Relaxed structures from a DFT study of gaseous HfCl(OMe); name: chloro(methoxo)hafnium

They can include metastable forms and fragments. An ion may have rearranged or come apart. Learned potentials proposed many of the starting structures.

The neutral form of HfCl(OMe) (1 C, 1 Cl, 3 H, 1 Hf and 1 O atoms, singlet), relaxed in ωB97X-D3(BJ):
7
pbc="F F F"
Hf 1.17 -1.018 -1.271
Cl 1.992 -3.085 -2.033
C -0.667 0.848 0.699
O 0.164 0.175 -0.211
H -0.795 0.248 1.604
H -0.218 1.808 0.966
H -1.646 1.025 0.245

The anion of HfCl(OMe) (1 C, 1 Cl, 3 H, 1 Hf and 1 O atoms, charge -1, doublet), relaxed in ωB97X-D3(BJ):
7
pbc="F F F"
Hf 0.986 -1.439 -0.978
Cl 2.19 -3.205 -2.183
C -0.653 0.955 0.65
O 0.025 -0.038 -0.024
H -0.81 0.685 1.705
H -0.096 1.904 0.628
H -1.641 1.138 0.202
